Relaxed crystal structures

Bi3SbTe6 (P21/m), relaxed in r2SCAN+D4:
{"group": "P2_1/m", "cell": {"a": 13.053, "b": 4.35, "c": 13.395, "beta": 108.9}, "sites": [["Bi", "2e", 0.0519, 0.25, 0.3322], ["Bi", "2e", 0.4245, 0.25, 0.8574], ["Bi", "2e", 0.6506, 0.25, 0.5642], ["Sb", "2e", 0.8163, 0.25, 0.0321], ["Te", "2e", 0.0271, 0.25, 0.8832], ["Te", "2e", 0.2429, 0.25, 0.2631], ["Te", "2e", 0.3882, 0.25, 0.0677], ["Te", "2e", 0.434, 0.25, 0.6121], ["Te", "2e", 0.7539, 0.25, 0.2157], ["Te", "2e", 0.8692, 0.25, 0.509]]}

As2Te2Se (R-3m), relaxed in r2SCAN+D4:
{"group": "R-3m", "cell": {"a": 3.954, "c": 29.719}, "sites": [["As", "6c", 0, 0, 0.3895], ["Te", "6c", 0, 0, 0.2229], ["Se", "3a", 0, 0, 0]]}

Bi14Te13S8 (R-3), relaxed in r2SCAN+D4:
{"group": "R-3", "cell": {"a": 11.219, "c": 30.936}, "sites": [["Bi", "6c", 0, 0, 0.3921], ["Bi", "18f", 0.0436, 0.2295, 0.2777], ["Bi", "18f", 0.052, 0.2472, 0.0611], ["Te", "3a", 0, 0, 0], ["Te", "18f", 0.052, 0.2415, 0.8842], ["Te", "18f", 0.0617, 0.2427, 0.45], ["S", "6c", 0, 0, 0.2334], ["S", "18f", 0.0419, 0.2368, 0.666]]}

Sb2Te2Se (R-3m), relaxed in r2SCAN+D4:
{"group": "R-3m", "cell": {"a": 4.202, "c": 30.705}, "sites": [["Sb", "6c", 0, 0, 0.3916], ["Te", "6c", 0, 0, 0.2189], ["Se", "3a", 0, 0, 0]]}

Sb2Te2Se (R-3m), relaxed in r2SCAN+D4:
{"group": "R-3m", "cell": {"a": 4.187, "c": 33.252}, "sites": [["Sb", "6c", 0, 0, 0.2793], ["Te", "6c", 0, 0, 0.4395], ["Se", "3a", 0, 0, 0]]}

Sb3AsTe6 (P21/m), relaxed in r2SCAN+D4:
{"group": "P2_1/m", "cell": {"a": 13.239, "b": 4.201, "c": 13.209, "beta": 112.45}, "sites": [["Sb", "2e", 0.065, 0.25, 0.3093], ["Sb", "2e", 0.4148, 0.25, 0.8569], ["Sb", "2e", 0.6461, 0.25, 0.5663], ["As", "2e", 0.8003, 0.25, 0.0377], ["Te", "2e", 0.0539, 0.25, 0.9143], ["Te", "2e", 0.2507, 0.25, 0.2538], ["Te", "2e", 0.4007, 0.25, 0.0683], ["Te", "2e", 0.4429, 0.25, 0.6134], ["Te", "2e", 0.7683, 0.25, 0.2217], ["Te", "2e", 0.8674, 0.25, 0.5275]]}

Sb3AsTe6 (Cm), relaxed in r2SCAN+D4:
{"group": "Cm", "cell": {"a": 20.772, "b": 4.23, "c": 7.34, "beta": 96.86}, "sites": [["As", "2a", 0.0953, 0, 0.6985], ["Sb", "2a", 0.5844, 0, 0.2047], ["Sb", "2a", 0.9044, 0, 0.3077], ["Sb", "2a", 0.3947, 0, 0.8065], ["Te", "2a", -0.0054, 0, -0.0013], ["Te", "2a", 0.4985, 0, 0.5157], ["Te", "2a", 0.1683, 0, 0.4118], ["Te", "2a", 0.6665, 0, 0.8817], ["Te", "2a", 0.815, 0, 0.6079], ["Te", "2a", 0.3167, 0, 0.1176]]}

As2Te2Se (C2/m), relaxed in r2SCAN+D4:
{"group": "C2/m", "cell": {"a": 14.762, "b": 3.937, "c": 9.687, "beta": 94.06}, "sites": [["As", "4i", 0.6273, 0, 0.4464], ["As", "4i", 0.2018, 0, 0.1443], ["Te", "4i", 0.0376, 0, 0.2988], ["Se", "4i", 0.7661, 0, 0.333], ["Te", "4i", 0.3716, 0, 0.0334]]}
